Relaxed surfaces of Ni8Zn3Si13 (F-43m)

Miller indices refer to the conventional cell with roughly a = 10.9 Å. A slab's termination, or an adsorbate's site, needn't be the most stable one. Unless it was free, the lattice is the bulk crystal's, which may come from another functional.

A (111) slab (16 Ni, 26 Si and 6 Zn atoms), relaxed in r2SCAN with the first 24 atoms held:
48
Lattice="7.6393 0 0 -3.8197 6.6158 0 0 0 24.9065" pbc="T T F"
Si 1.915 1.106 10.118
Si 5.724 1.106 10.118
Si 0 4.411 10.113
Si 3.82 4.404 10.118
Ni 0 0 10.889
Ni -1.854 3.34 10.87
Ni 1.854 3.34 10.87
Ni 0 6.551 10.87
Si 0 2.196 11.679
Zn 3.82 2.205 11.673
Si -1.918 5.518 11.679
Si 1.918 5.518 11.679
Zn 0 0 13.232
Si 3.82 0.006 13.227
Si 1.915 3.305 13.227
Si 5.724 3.305 13.227
Ni 0 2.209 14.013
Ni -1.907 5.511 14.013
Ni 1.907 5.511 14.013
Ni 3.82 2.205 14.08
Si 1.902 1.098 14.785
Si 5.737 1.098 14.785
Zn 0 4.411 14.791
Si 3.82 4.42 14.785
Zn 3.82 2.205 6.882
Si 0 2.231 7.135
Si -1.887 5.5 7.135
Si 1.887 5.5 7.135
Ni 1.93 1.114 7.812
Ni 5.709 1.114 7.812
Ni 0 4.411 7.83
Ni 3.82 4.387 7.812
Zn 0 0 8.532
Si -1.903 3.312 8.523
Si 1.903 3.312 8.523
Si 0 6.608 8.523
Si 0 2.219 16.401
Si 3.82 2.205 16.355
Si -1.898 5.506 16.401
Si 1.898 5.506 16.401
Ni 1.968 1.136 17.06
Ni 5.671 1.136 17.06
Ni 3.82 4.343 17.06
Ni 0 4.411 17.204
Zn 0 0 17.779
Si -1.908 3.309 17.803
Si 1.908 3.309 17.803
Si 0 6.614 17.803

A (110) slab (24 Ni, 39 Si and 9 Zn atoms), relaxed in r2SCAN with the first 24 atoms held:
72
Lattice="7.6393 0 0 0 10.8036 0 0 0 23.5853" pbc="T T F"
Zn 3.82 0 10.81
Ni 1.854 1.39 10.81
Ni 5.786 1.39 10.81
Si 0 2.701 10.81
Si 3.82 2.693 10.81
Si 0 5.413 10.81
Zn 3.82 5.402 10.81
Ni 1.913 6.75 10.81
Ni 5.726 6.75 10.81
Zn 0 8.103 10.81
Si 3.82 8.111 10.81
Si 0 10.793 10.81
Si 1.915 0 12.714
Si 5.724 0 12.714
Si 1.918 2.701 12.727
Si 5.722 2.701 12.727
Ni 0 4.012 12.663
Ni 3.82 4.053 12.716
Si 1.904 5.402 12.725
Si 5.735 5.402 12.725
Si 1.902 8.103 12.712
Si 5.737 8.103 12.712
Ni 0 9.455 12.723
Ni 3.82 9.413 12.776
Zn 3.82 2.763 6.828
Zn 0 10.625 6.765
Zn 0 5.339 6.936
Si 0 2.633 7.026
Si 3.82 5.399 7.038
Si 0 8.037 7.004
Si 3.82 8.232 6.969
Si 3.82 10.773 6.976
Ni 1.897 1.294 7.113
Ni 5.742 1.294 7.113
Ni 1.987 6.823 7.059
Ni 5.652 6.823 7.059
Si 1.877 2.703 8.877
Si 5.763 2.703 8.877
Ni 3.82 3.979 8.893
Si 1.942 5.39 8.858
Si 5.697 5.39 8.858
Si 1.892 8.117 8.884
Si 5.747 8.117 8.884
Ni 3.82 9.39 8.932
Ni 0 9.499 8.877
Si 1.965 10.777 8.921
Si 5.674 10.777 8.921
Ni 0 4.048 8.97
Ni 1.908 1.348 14.544
Ni 5.732 1.348 14.544
Ni 1.975 6.792 14.564
Ni 5.664 6.792 14.564
Si 3.82 0.018 14.69
Si 0 2.7 14.7
Zn 3.82 2.735 14.746
Zn 0 5.39 14.681
Si 3.82 5.382 14.699
Si 0 8.088 14.7
Si 3.82 8.125 14.694
Zn 0 10.764 14.73
Si 1.912 0.08 16.534
Si 5.727 0.08 16.534
Ni 3.82 9.451 16.525
Si 1.905 2.587 16.555
Si 5.734 2.587 16.555
Ni 0 3.972 16.606
Ni 3.82 4.14 16.632
Si 1.906 5.49 16.551
Si 5.733 5.49 16.551
Si 1.921 7.993 16.58
Si 5.719 7.993 16.58
Ni 0 9.347 16.613

A (331) slab (40 Ni, 65 Si and 15 Zn atoms), relaxed in r2SCAN with the first 48 atoms held:
120
Lattice="7.6393 0 0 3.8197 16.6495 0 0 0 25.7659" pbc="T T F"
Si 1.915 0.439 10.719
Si 5.724 0.439 10.719
Si 3.82 8.77 10.711
Zn 7.639 8.763 10.713
Ni 1.913 7.446 11.023
Ni 5.726 7.446 11.023
Ni 7.639 15.722 10.977
Ni 3.82 15.775 11.02
Zn 3.82 6.134 11.333
Si 7.639 6.145 11.33
Si 5.722 14.461 11.34
Si 9.557 14.461 11.34
Si 5.724 11.829 11.947
Si 9.555 11.829 11.947
Si 3.82 3.498 11.954
Si 7.639 3.505 11.952
Ni 1.854 2.229 12.253
Ni 5.786 2.229 12.253
Ni 3.82 10.49 12.326
Ni 7.639 10.518 12.265
Zn 3.82 0.876 12.572
Si 7.639 0.866 12.575
Si 5.737 9.199 12.564
Si 9.541 9.199 12.564
Si 1.904 6.573 13.197
Si 5.735 6.573 13.197
Zn 3.82 14.897 13.192
Si 7.639 14.905 13.19
Ni 7.639 5.206 13.456
Ni 3.82 5.259 13.498
Ni 5.733 13.58 13.502
Ni 9.546 13.58 13.502
Si 1.918 3.945 13.819
Si 5.722 3.945 13.819
Si 3.82 12.279 13.809
Zn 7.639 12.268 13.811
Si 1.915 1.313 14.426
Si 5.724 1.313 14.426
Si 3.82 9.639 14.431
Si 7.639 9.632 14.433
Ni 0 0.003 14.743
Ni 1.966 8.363 14.732
Ni 5.673 8.363 14.732
Ni 7.639 16.624 14.805
Si 5.722 15.333 15.043
Si 9.557 15.333 15.043
Si 3.82 7 15.053
Zn 7.639 7.01 15.051
Si 3.82 7.84 7.152
Si 7.64 7.8 7.184
Si 5.743 16.027 7.19
Si 9.537 16.027 7.19
Ni 3.821 14.69 7.34
Ni 1.941 6.608 7.437
Ni 5.699 6.608 7.437
Ni 7.64 14.756 7.419
Zn 7.639 5.102 7.576
Si 5.743 13.422 7.622
Si 9.537 13.422 7.621
Si 3.82 5.268 7.689
Zn 3.821 2.71 7.965
Si 5.719 11.018 8.218
Si 9.561 11.018 8.219
Si 7.639 2.604 8.253
Ni 7.639 9.732 8.428
Ni 3.82 9.634 8.507
Ni 1.946 1.284 8.563
Ni 5.694 1.283 8.562
Si 5.753 8.386 8.844
Si 9.526 8.386 8.844
Zn 3.82 16.608 8.768
Si 7.64 16.627 8.791
Si 1.929 5.649 9.488
Si 5.71 5.648 9.488
Si 3.82 13.962 9.469
Si 7.64 13.972 9.493
Ni 3.819 4.29 9.816
Ni 7.639 4.354 9.879
Ni 5.783 12.738 9.868
Ni 9.496 12.738 9.868
Si 1.891 3.035 10.058
Si 5.747 3.035 10.057
Zn 3.82 11.387 10.095
Si 7.639 11.369 10.067
Zn 3.82 4.389 15.707
Si 7.639 4.383 15.712
Si 5.75 12.75 15.707
Si 9.53 12.75 15.707
Ni 1.906 3.052 15.882
Ni 5.733 3.052 15.882
Ni 3.82 11.407 15.891
Ni 7.64 11.386 15.991
Si 3.819 1.81 16.283
Zn 7.639 1.763 16.337
Si 5.708 10.134 16.254
Si 9.571 10.134 16.254
Si 1.875 7.387 16.963
Si 5.765 7.387 16.963
Si 3.82 15.795 17.012
Si 7.64 15.86 16.981
Ni 3.82 6.13 17.216
Ni 5.779 14.557 17.194
Ni 9.5 14.557 17.194
Ni 7.639 6.025 17.318
Si 7.64 13.217 17.476
Si 1.921 4.746 17.558
Si 5.718 4.746 17.557
Zn 3.82 13.122 17.64
Si 1.904 2.333 18.124
Si 5.735 2.332 18.124
Si 3.82 10.576 18.129
Ni 5.788 9.272 18.293
Ni 9.492 9.272 18.293
Zn 7.64 10.798 18.332
Ni 3.82 1.01 18.389
Ni 7.64 0.953 18.517
Zn 3.82 8.013 18.61
Si 7.64 7.965 18.565
Si 5.737 16.36 18.638
Si 9.542 16.36 18.638

A (210) slab (40 Ni, 65 Si and 15 Zn atoms), relaxed in r2SCAN with the first 44 atoms held:
120
Lattice="10.8036 0 0 -5.4018 12.0788 0 0 0 26.0626" pbc="T T F"
Si 0 4.825 11.217
Si 2.701 4.836 11.211
Si 5.402 4.839 11.224
Si 8.103 4.827 11.23
Zn -2.701 10.871 11.22
Si -0.011 10.871 11.22
Si 2.701 10.871 11.22
Si 5.413 10.871 11.22
Ni 6.75 3.019 11.822
Ni -1.348 9.056 11.825
Ni 4.012 9.112 11.807
Ni 1.39 3.037 11.878
Si 0 1.211 12.421
Si 2.701 1.198 12.423
Si 5.402 1.204 12.435
Si 8.103 1.218 12.433
Si -2.709 7.247 12.428
Zn 0 7.247 12.428
Si 2.709 7.247 12.428
Zn 5.402 7.247 12.428
Ni -1.348 5.438 13.031
Ni -4.053 11.476 13.035
Ni 1.39 11.457 12.979
Ni 4.012 5.382 13.05
Si -0.011 3.624 13.636
Si 2.701 3.624 13.636
Si 5.413 3.624 13.636
Zn 8.103 3.624 13.636
Si -2.701 9.668 13.626
Si 0 9.67 13.64
Si 2.701 9.658 13.646
Si 5.402 9.656 13.633
Ni 9.455 1.809 14.241
Ni 4.012 1.865 14.222
Ni 1.348 7.85 14.237
Ni 6.792 7.869 14.293
Zn 0 0 14.844
Si 2.709 0 14.844
Zn 5.402 0 14.844
Si 8.095 0 14.844
Si 2.701 6.049 14.849
Si 5.402 6.043 14.837
Si 8.103 6.03 14.839
Si 0 6.036 14.851
Ni 6.78 5.239 7.182
Si -0.353 3.039 7.48
Si 3.037 3.307 7.561
Si 8.148 3.522 7.622
Si 5.389 3.561 7.644
Si 2.468 9.334 7.627
Zn -0.062 9.748 7.649
Si -2.578 9.673 7.756
Zn 4.756 10.171 7.776
Ni 6.828 1.737 8.196
Ni 1.479 1.77 8.152
Ni -1.406 7.858 8.339
Ni 4.094 7.943 8.319
Zn 2.624 6.137 8.389
Ni 1.185 4.254 8.453
Si 5.354 6.06 8.724
Si 2.798 12.036 8.723
Si -2.586 12.077 8.734
Si 5.375 0.021 8.8
Si 0.001 0.143 8.813
Si -2.666 6.017 8.751
Si -0.039 6.117 8.765
Ni -4.122 10.303 9.307
Ni -1.327 4.237 9.439
Ni 3.97 4.306 9.459
Ni 1.38 10.294 9.488
Zn 0.037 2.392 10.038
Si 2.701 2.437 10.021
Zn 5.399 2.446 9.951
Si 8.116 2.395 9.987
Si 0.023 8.423 10.034
Si 2.672 8.431 10.013
Si 5.458 8.446 10.022
Si -2.767 8.494 10.028
Ni 1.391 6.602 10.6
Ni 6.805 6.601 10.573
Ni 4.048 0.628 10.655
Ni 9.414 0.556 10.662
Ni 1.351 4.242 15.411
Ni 6.715 4.252 15.528
Ni -1.404 10.207 15.464
Ni 4.041 10.266 15.453
Si 5.424 2.406 16.038
Si 8.068 2.403 16.041
Si 2.692 2.466 16.026
Si 0.007 2.454 16.086
Si -2.739 8.481 16.114
Si 0.013 8.475 16.072
Si 5.362 8.457 16.069
Zn 2.665 8.463 16.155
Ni -1.376 6.712 16.514
Ni 1.42 0.637 16.613
Ni 6.765 0.594 16.601
Ni 4.077 6.587 16.565
Si 2.658 4.893 17.35
Si 8.164 4.901 17.341
Si -2.734 10.836 17.322
Si 0.022 10.863 17.264
Si 5.415 10.903 17.318
Si 2.645 10.839 17.353
Zn 0.084 4.922 17.453
Zn 5.644 5.036 17.593
Ni 4.096 3.119 17.69
Ni 9.367 2.971 17.798
Ni 6.7 9.02 17.853
Ni 1.226 9.027 17.962
Si 0.031 1.271 18.339
Si 5.383 1.319 18.396
Si 7.937 1.27 18.43
Si -2.71 7.21 18.408
Si 2.686 7.193 18.427
Si -0.207 7.341 18.408
Si 5.184 7.405 18.431
Zn 2.644 1.391 18.527
Ni -1.285 11.593 18.866
Ni 4.005 11.732 18.887

A (111) slab (16 Ni, 26 Si and 6 Zn atoms), relaxed in r2SCAN with the first 24 atoms held:
48
Lattice="7.6393 0 0 -3.8197 6.6158 0 0 0 24.8956" pbc="T T F"
Si 0 2.212 10.104
Zn 3.82 2.205 10.109
Si -1.904 5.51 10.104
Si 1.904 5.51 10.104
Ni 1.907 1.101 10.89
Ni 5.733 1.101 10.89
Ni 3.82 4.414 10.89
Ni 0 4.411 10.957
Zn 0 0 11.668
Si 3.82 0.009 11.662
Si 1.918 3.303 11.662
Si 5.722 3.303 11.662
Si 1.915 1.106 13.232
Si 5.724 1.106 13.232
Si 0 4.411 13.227
Si 3.82 4.404 13.232
Ni 0 0 14.003
Ni -1.854 3.34 13.984
Ni 1.854 3.34 13.984
Ni 0 6.551 13.984
Si 0 2.196 14.793
Zn 3.82 2.205 14.787
Si -1.918 5.518 14.793
Si 1.918 5.518 14.793
Si 0 0 7.1
Si -1.906 3.31 7.146
Si 1.906 3.31 7.146
Si 0 6.611 7.146
Ni 3.82 2.205 7.689
Ni 0 2.147 7.783
Ni -1.96 5.542 7.783
Ni 1.96 5.542 7.783
Si 1.921 1.109 8.536
Si 5.718 1.109 8.536
Si 3.82 4.398 8.536
Zn 0 4.411 8.555
Zn 0 0 16.383
Si 3.82 0.023 16.374
Si 1.93 3.296 16.374
Si 5.71 3.296 16.374
Ni 0 2.225 17.081
Ni -1.893 5.503 17.081
Ni 1.893 5.503 17.081
Ni 3.82 2.205 17.198
Si 1.932 1.115 17.773
Si 5.707 1.115 17.773
Si 3.82 4.385 17.773
Zn 0 4.411 17.953

A (110) slab (24 Ni, 39 Si and 9 Zn atoms), relaxed in r2SCAN:
72
Lattice="7.6393 0 0 0 10.8036 0 0 0 25.4546" pbc="T T F"
Si 1.897 2.756 7.148
Si 5.743 2.756 7.148
Ni 0 4.042 7.141
Ni 3.82 3.976 7.052
Si 1.899 5.302 7.176
Si 5.74 5.302 7.176
Zn 0 8.303 8.64
Zn 3.82 10.688 8.848
Si 0 2.647 8.896
Si 3.82 2.597 8.877
Si 0 5.502 8.89
Zn 3.82 5.486 8.867
Ni 1.866 1.351 8.972
Ni 5.773 1.351 8.972
Ni 1.874 6.815 8.954
Ni 5.766 6.815 8.954
Si 3.82 8.15 8.953
Si 0 10.796 8.969
Ni 0 4.019 10.729
Si 1.921 2.72 10.819
Si 5.719 2.72 10.819
Ni 3.82 4.054 10.775
Si 1.894 5.401 10.797
Si 5.746 5.401 10.797
Si 1.939 8.114 10.825
Si 5.701 8.114 10.825
Ni 0 9.367 10.847
Si 1.887 10.781 10.824
Si 5.752 10.781 10.824
Ni 3.82 9.45 10.966
Si 3.82 0.101 12.727
Ni 1.881 1.392 12.727
Ni 5.758 1.392 12.727
Zn 3.82 2.724 12.727
Si 0 2.751 12.727
Zn 0 5.375 12.727
Si 3.82 5.354 12.727
Ni 1.984 6.744 12.727
Ni 5.655 6.744 12.727
Si 0 8.011 12.727
Si 3.82 8.047 12.727
Zn 0 10.796 12.727
Ni 3.82 9.45 14.489
Si 1.921 2.72 14.636
Si 5.719 2.72 14.636
Si 1.939 8.114 14.629
Si 5.701 8.114 14.629
Ni 0 9.367 14.607
Si 1.887 10.781 14.63
Si 5.752 10.781 14.63
Ni 0 4.019 14.725
Ni 3.82 4.054 14.68
Si 1.894 5.401 14.657
Si 5.746 5.401 14.657
Ni 1.866 1.351 16.483
Ni 5.773 1.351 16.483
Ni 1.874 6.815 16.501
Ni 5.766 6.815 16.501
Si 3.82 8.15 16.502
Si 0 10.796 16.485
Si 0 2.647 16.558
Si 3.82 2.597 16.578
Si 0 5.502 16.564
Zn 3.82 5.486 16.587
Zn 3.82 10.688 16.606
Zn 0 8.303 16.815
Si 1.897 2.756 18.307
Si 5.743 2.756 18.307
Ni 0 4.042 18.313
Si 1.899 5.302 18.278
Si 5.74 5.302 18.278
Ni 3.82 3.976 18.402

A (210) slab (40 Ni, 65 Si and 15 Zn atoms), relaxed in r2SCAN with the first 48 atoms held:
120
Lattice="10.8036 0 0 -5.4018 12.0788 0 0 0 26.6656" pbc="T T F"
Ni 1.348 0.603 11.215
Ni 4.053 6.64 11.219
Ni -1.39 6.697 11.2
Ni 6.792 0.622 11.271
Zn 0 4.832 11.822
Si 2.693 4.832 11.822
Zn 5.402 4.832 11.822
Si 8.111 4.832 11.822
Si -2.701 10.881 11.826
Si 0 10.874 11.815
Si 2.701 10.861 11.817
Si 5.402 10.867 11.829
Ni 4.053 3.023 12.425
Ni 9.413 2.966 12.443
Ni -4.012 9.041 12.372
Ni 1.348 9.06 12.428
Si 0.011 1.208 13.029
Zn 2.701 1.208 13.029
Si 5.391 1.208 13.029
Si 8.103 1.208 13.029
Si -2.701 7.242 13.039
Si 0 7.24 13.026
Si 2.701 7.252 13.02
Si 5.402 7.254 13.033
Ni 6.75 5.435 13.63
Ni -1.348 11.472 13.634
Ni 4.012 11.528 13.616
Ni 1.39 5.453 13.687
Si 0 3.627 14.23
Si 2.701 3.614 14.232
Si 5.402 3.62 14.244
Si 8.103 3.634 14.242
Si -2.709 9.663 14.237
Zn 0 9.663 14.237
Si 2.709 9.663 14.237
Zn 5.402 9.663 14.237
Ni 1.348 1.813 14.844
Ni 6.792 1.794 14.788
Ni -1.348 7.854 14.84
Ni 4.012 7.798 14.859
Si 2.701 0.005 15.435
Si 5.402 0.007 15.449
Zn -2.701 6.039 15.445
Si -0.011 6.039 15.445
Si 2.701 6.039 15.445
Si 5.413 6.039 15.445
Si 5.402 12.072 15.442
Si 2.701 12.074 15.455
Si -2.959 6.825 7.017
Zn 5.371 7.24 7.051
Si 2.87 7.259 7.19
Zn -0.73 7.734 7.236
Ni -1.375 5.378 7.731
Ni 3.987 5.36 7.747
Zn 7.951 3.51 8.016
Si 0.03 3.595 8.215
Si 2.577 3.611 8.203
Si 2.707 9.648 8.173
Si 5.316 9.578 8.246
Si -2.652 9.656 8.239
Si 5.381 3.605 8.29
Si 0.104 9.766 8.299
Ni 1.257 7.794 8.698
Ni 9.496 1.838 8.91
Ni 3.966 1.893 8.877
Ni 6.781 7.879 8.904
Zn -5.17 11.987 9.115
Zn 5.528 0.028 9.237
Si 2.759 0 9.369
Si 8.116 0.071 9.374
Si 0.01 5.974 9.39
Si 2.643 6.03 9.422
Si 5.417 5.986 9.428
Si 8.071 6.022 9.414
Ni 6.812 4.193 10.041
Ni 4.06 10.35 10.025
Ni 1.389 4.219 10.063
Ni -1.334 10.246 10.083
Zn 2.682 8.468 10.532
Si 0.02 2.428 10.611
Si 2.685 2.426 10.64
Si 5.411 2.403 10.59
Si 8.119 2.403 10.627
Si 0.023 8.443 10.603
Si -2.674 8.479 10.616
Si 5.354 8.475 10.61
Ni 4.018 4.275 15.945
Ni -1.35 4.198 15.952
Ni 1.389 10.278 16.038
Ni -4.005 10.309 16.092
Zn 5.455 2.494 16.648
Si 5.479 8.426 16.594
Zn 0.012 2.433 16.715
Si 2.711 2.484 16.686
Si 8.073 2.469 16.671
Si -2.737 8.388 16.684
Si 0.03 8.437 16.687
Si 2.693 8.434 16.729
Ni 4.074 0.624 17.222
Ni 9.367 0.603 17.202
Ni 1.359 6.594 17.207
Ni 6.675 6.591 17.306
Si -0.095 4.846 17.831
Si 5.278 4.843 17.88
Si 2.817 4.875 17.859
Si 8.238 4.859 17.859
Si -0.002 10.838 17.85
Si -2.674 10.925 17.917
Si 5.354 10.911 17.915
Zn 2.684 10.802 18.069
Ni 6.6 0.628 18.254
Ni 4.223 8.985 18.298
Ni -1.382 9.153 18.289
Ni 1.415 3.143 18.469
Ni 6.832 3.156 18.546
Si -0.029 1.342 19.032
Si 2.737 1.352 19.04
Si 8.433 1.62 19.105
Si 5.024 1.852 19.16
Ni -4.044 11.721 19.463

A (511) slab (40 Ni, 65 Si and 15 Zn atoms), relaxed in r2SCAN with the first 44 atoms held:
120
Lattice="7.6393 0 0 -3.8197 19.8475 0 0 0 24.3758" pbc="T T F"
Zn 0 7.351 10.367
Si 3.82 7.354 10.356
Si -1.918 17.267 10.364
Si 1.918 17.267 10.364
Si 1.915 9.194 10.888
Si 5.724 9.194 10.888
Si 0 19.112 10.886
Si 3.82 19.11 10.894
Ni 0 5.149 11.145
Ni -1.907 15.069 11.148
Ni 1.907 15.069 11.148
Ni 3.82 5.189 11.2
Si 1.902 1.11 11.408
Si 5.737 1.11 11.408
Si 0 11.023 11.417
Zn 3.82 11.026 11.406
Zn 0 2.94 11.926
Si 3.82 2.942 11.918
Si -1.915 12.859 11.924
Si 1.915 12.859 11.924
Ni -1.854 18.756 12.148
Ni 1.854 18.756 12.148
Ni 0 8.819 12.183
Ni 3.82 8.756 12.209
Si 1.902 4.771 12.444
Si 5.737 4.771 12.444
Zn 0 14.702 12.446
Si 3.82 14.705 12.435
Si 0 6.614 12.973
Si 3.82 6.616 12.966
Si -1.915 16.545 12.967
Si 1.915 16.545 12.967
Ni 1.913 2.572 13.227
Ni 5.726 2.572 13.227
Ni 0 12.5 13.224
Ni 3.82 12.54 13.279
Si 1.902 8.461 13.487
Si 5.737 8.461 13.487
Si 0 18.374 13.496
Zn 3.82 18.377 13.485
Si 1.904 0.362 14.004
Si 5.735 0.362 14.004
Zn 0 10.291 14.005
Si 3.82 10.293 13.998
Ni 2.05 0.249 7.273
Ni 0.012 10.138 7.26
Si 3.597 16.149 7.326
Si 1.655 6.18 7.359
Si 5.988 6.179 7.36
Zn 3.822 7.362 7.525
Zn -1.65 15.505 7.472
Si -0.007 7.963 7.698
Si -2.033 17.966 7.816
Si 1.935 17.868 7.865
Ni 3.876 13.907 8.014
Zn 7.362 0.023 8.128
Ni 1.708 4.059 8.092
Ni 5.932 4.056 8.099
Ni -0.013 13.914 8.224
Si 5.695 9.941 8.347
Si 0.177 19.834 8.271
Si 1.969 9.954 8.353
Si 3.832 11.685 8.695
Si 1.907 1.863 8.799
Si 5.713 1.862 8.805
Si 0.023 11.742 8.78
Ni 1.992 7.754 9.046
Ni -0.027 17.574 9.026
Ni 5.644 7.754 9.053
Ni 3.801 17.702 9.168
Zn 3.817 3.674 9.252
Si -1.941 13.569 9.333
Si 1.977 13.589 9.278
Si 0.006 3.622 9.418
Si 1.917 5.523 9.827
Si 5.723 5.525 9.83
Zn 3.811 15.424 9.813
Si 0.027 15.426 9.869
Ni -0.008 1.399 10.106
Ni -1.848 11.413 10.128
Ni 1.87 11.418 10.141
Ni 3.823 1.401 10.169
Ni 1.924 6.254 14.169
Ni 5.717 6.254 14.175
Ni 3.791 16.12 14.244
Ni 0.023 16.26 14.319
Si -0.009 2.186 14.521
Si -1.9 12.073 14.501
Si 1.895 12.073 14.518
Zn 3.823 2.239 14.614
Si 0.03 13.994 15.045
Si 1.915 4.082 15.106
Si 5.725 4.074 15.123
Si 3.8 13.98 15.113
Ni 7.626 0.036 15.321
Ni 0.039 19.798 15.274
Ni 2.018 9.878 15.358
Ni 5.623 9.888 15.363
Si 3.822 6.04 15.615
Si 1.897 15.701 15.636
Si -1.924 15.775 15.562
Zn 0.001 5.924 15.683
Ni 2.126 17.937 15.744
Si 1.723 7.686 16.006
Si 5.927 7.694 16.017
Si -3.343 17.677 16.144
Ni 0.011 3.588 16.23
Ni 1.886 13.537 16.239
Ni -1.883 13.585 16.173
Ni 3.811 3.848 16.336
Ni 3.824 8.301 16.252
Zn -0.375 17.665 16.26
Si -0.001 9.569 16.526
Si -1.881 19.773 16.64
Si 5.695 0.131 16.747
Zn 3.822 10.687 16.955
Si -1.494 11.521 16.999
Si 1.487 11.469 17.03
Si 0.047 1.539 17.12
Si 3.79 1.597 17.121
